Relaxed point defects in Hf4ZrN5 (I4/m)

Each is one defect in a periodic cell, named by the atoms that it adds and removes. Nearby atoms may have rearranged, and its site needn't be the most stable one. Unless it was free, the lattice is the bulk crystal's, which may come from another functional.

Pt in place of one Hf atom (Hf31N40PtZr8), relaxed in r2SCAN:
80
Lattice="-7.1798 7.1798 0 7.1798 0 9.0657 14.3596 14.3596 18.1314" pbc="T T T"
N -1.402 4.313 2.269
Hf -5.034 7.956 2.254
N 0.719 4.995 4.53
N -2.203 6.454 4.535
Hf -2.874 8.624 4.537
Hf 1.427 2.862 4.611
N 4.314 1.394 6.808
Zr 3.592 3.585 6.787
Hf 0.735 5.055 6.808
N 2.857 5.803 6.798
N 0.002 7.2 6.801
Hf 2.146 7.956 6.812
Hf -0.713 9.347 6.839
N -1.402 11.493 6.797
Zr 7.171 0.085 9.066
N 6.309 2.165 9.066
Hf 5.797 4.295 9.066
Hf 2.881 5.653 9.066
N 4.993 6.425 9.066
N 2.153 7.642 9.066
Hf 4.426 8.547 9.066
Pt 2.123 9.691 9.066
N 0.675 12.252 9.066
Hf 7.902 4.98 11.298
Hf 5.019 6.439 11.333
N 7.17 7.169 11.332
N 4.317 8.573 11.339
Hf 6.425 9.35 11.326
Zr 3.554 10.775 11.33
N 5.766 11.509 11.328
N 2.845 12.962 11.329
Hf 2.135 15.081 11.339
N 8.518 2.889 11.503
Hf 8.607 10.042 13.52
Hf 10.023 5.733 13.596
Zr 7.177 7.194 13.593
N 9.366 7.911 13.62
N 6.438 9.378 13.602
N 3.583 10.772 13.572
N 10.763 10.772 13.625
Hf 5.749 11.505 13.602
N 7.899 12.175 13.602
N 4.977 13.633 13.596
Hf 4.306 15.804 13.594
N 8.518 10.069 15.694
Hf 12.199 6.439 15.864
N 11.497 8.573 15.858
Zr 10.734 10.775 15.867
Hf 7.902 12.16 15.899
N 10.025 12.962 15.868
N 7.17 14.349 15.865
Hf 9.314 15.081 15.858
Hf 6.425 16.529 15.871
N 5.766 18.688 15.869
Zr 14.354 7.238 18.131
N 13.614 9.411 18.131
N 10.921 10.997 18.131
Hf 12.974 11.512 18.131
Hf 9.957 12.931 18.131
N 12.176 13.655 18.131
N 9.34 15.071 18.131
Hf 11.409 15.816 18.131
Hf 8.59 17.193 18.131
N 10.77 17.932 18.131
N 7.908 19.386 18.131
N 15.745 10.054 20.367
Hf 15.095 12.235 20.389
Hf 12.202 13.638 20.389
N 14.361 14.38 20.396
N 11.493 15.753 20.389
Hf 13.647 16.526 20.358
Zr 10.772 17.945 20.41
N 10.036 20.162 20.399
N 16.545 15.091 22.643
Hf 17.203 12.913 22.667
Zr 14.356 14.374 22.669
N 13.618 16.558 22.661
Hf 12.928 18.684 22.661
Hf 19.381 13.638 24.94
N 15.745 17.234 24.961

Pt in place of one Zr atom (Hf32N40PtZr7), relaxed in r2SCAN:
80
Lattice="-7.1798 7.1798 0 7.1798 0 9.0657 14.3596 14.3596 18.1314" pbc="T T T"
Pt -6.663 7.356 0.548
N -1.392 4.301 2.256
Hf -4.926 7.958 2.352
Hf 1.426 2.856 4.541
N 0.72 4.985 4.539
N -2.193 6.454 4.542
Hf -2.824 8.616 4.549
N -0.025 7.172 6.723
N 4.318 1.393 6.8
Zr 3.585 3.596 6.808
Hf 0.717 5.065 6.822
N 2.846 5.789 6.802
Hf 2.098 7.902 6.772
Hf -0.738 9.289 6.82
N -1.408 11.497 6.792
N 2.367 7.978 8.925
N 6.355 2.302 9.014
Hf 4.39 8.628 9.05
N 3.577 3.6 9.06
Hf 5.73 4.387 9.054
Hf 2.821 5.752 9.066
N 4.95 6.474 9.063
Hf 1.397 10.017 9.068
N 0.703 12.12 9.066
N 8.577 2.862 11.344
Hf 7.908 5.013 11.332
Hf 5.019 6.442 11.326
N 7.177 7.183 11.287
N 4.337 8.581 11.329
Hf 6.446 9.352 11.327
Zr 3.592 10.772 11.313
N 5.795 11.512 11.328
N 2.851 12.962 11.317
Hf 2.165 15.096 11.333
Zr 7.181 7.178 13.526
Hf 10.016 5.75 13.593
N 9.375 7.907 13.592
N 6.457 9.378 13.605
Hf 8.602 10.025 13.586
N 3.593 10.775 13.598
N 10.768 10.766 13.595
Hf 5.746 11.516 13.601
N 7.907 12.167 13.577
N 4.974 13.629 13.586
Hf 4.33 15.792 13.589
Zr 7.179 14.357 13.678
N 11.498 8.582 15.848
Hf 12.174 6.455 15.872
N 8.569 10.032 15.868
Zr 10.769 10.77 15.87
Hf 7.896 12.181 15.865
N 10.037 12.953 15.863
N 7.167 14.363 15.878
Hf 9.351 15.082 15.854
Hf 6.456 16.54 15.862
N 5.783 18.679 15.855
N 13.646 9.393 18.123
N 10.759 10.769 18.122
Hf 12.942 11.545 18.118
Hf 9.969 12.915 18.11
N 12.079 13.595 18.104
Zr 7.182 14.345 18.11
N 9.399 15.061 18.126
Hf 11.528 15.76 18.121
Hf 8.617 17.145 18.119
N 7.916 19.208 18.08
Hf 12.186 13.609 20.333
N 15.753 10.058 20.382
Hf 15.1 12.215 20.356
N 11.507 15.747 20.388
Hf 13.62 16.505 20.357
Zr 10.771 17.95 20.381
N 10.043 20.152 20.41
N 14.221 14.314 20.605
N 13.626 16.553 22.643
Hf 17.21 12.92 22.673
N 16.559 15.092 22.666
Hf 12.926 18.697 22.658
N 15.762 17.223 24.931
Hf 19.425 13.626 24.965

Pt in place of one N atom (Hf32N39PtZr8), relaxed in r2SCAN:
80
Lattice="-7.1798 7.1798 0 7.1798 0 9.0657 14.3596 14.3596 18.1314" pbc="T T T"
N -1.426 4.407 2.266
Hf -4.826 7.997 2.266
Hf 1.409 2.832 4.52
N 3.59 3.59 4.541
N 0.721 4.972 4.535
N -2.207 6.459 4.535
Hf -2.841 8.626 4.545
N 0 7.18 6.708
N 4.321 1.399 6.802
Zr 3.59 3.59 6.799
Hf 0.737 5.016 6.791
N 2.859 5.781 6.802
Hf 2.164 7.917 6.791
Hf -0.737 9.344 6.791
N -1.399 11.501 6.797
Zr 0 7.18 8.861
N 6.432 2.225 9.038
N 2.225 7.928 9.038
N 3.59 3.59 9.057
Hf 5.733 4.338 9.054
Hf 2.832 5.771 9.079
N 4.972 6.459 9.064
Zr 7.18 7.18 9.077
Hf 4.338 8.626 9.054
Hf 1.409 10.012 9.079
N 0.721 12.152 9.064
N 8.579 2.911 11.332
Hf 7.905 5.036 11.332
Hf 5.036 6.455 11.332
N 7.18 7.18 11.332
N 4.407 8.605 11.332
Hf 6.455 9.323 11.332
Zr 3.59 10.77 11.332
N 5.781 11.449 11.332
N 2.773 12.934 11.332
Hf 2.144 15.085 11.332
Hf 10.021 5.733 13.611
Zr 7.18 7.18 13.587
N 9.387 7.901 13.6
N 6.459 9.387 13.6
Hf 8.626 10.021 13.611
N 10.77 10.77 13.607
Hf 5.771 11.528 13.585
N 7.928 12.135 13.626
N 4.955 13.611 13.626
Hf 4.348 15.769 13.585
Zr 7.18 14.36 13.803
Hf 12.195 6.442 15.873
N 11.501 8.579 15.862
N 8.579 10.038 15.868
Zr 10.77 10.77 15.865
Hf 7.917 12.195 15.873
N 10.038 12.96 15.862
Hf 9.344 15.097 15.873
Hf 6.442 16.524 15.873
N 5.781 18.681 15.868
N 7.18 14.36 15.956
N 13.638 9.387 18.13
N 10.77 10.77 18.123
Hf 12.95 11.528 18.145
Hf 10.021 12.913 18.119
N 12.135 13.611 18.104
N 9.387 15.081 18.13
Hf 11.528 15.769 18.145
Hf 8.626 17.201 18.119
N 7.928 19.314 18.104
N 15.785 9.953 20.398
Hf 15.177 12.005 20.398
Hf 12.005 13.542 20.398
Pt 14.36 14.36 20.398
N 11.449 15.759 20.398
Hf 13.542 16.714 20.398
Zr 10.77 17.949 20.398
N 10.09 20.14 20.398
Hf 17.192 12.95 22.651
N 16.585 15.108 22.692
N 13.611 16.585 22.692
Hf 12.913 18.698 22.676
Hf 19.375 13.622 24.922
N 15.759 17.218 24.928
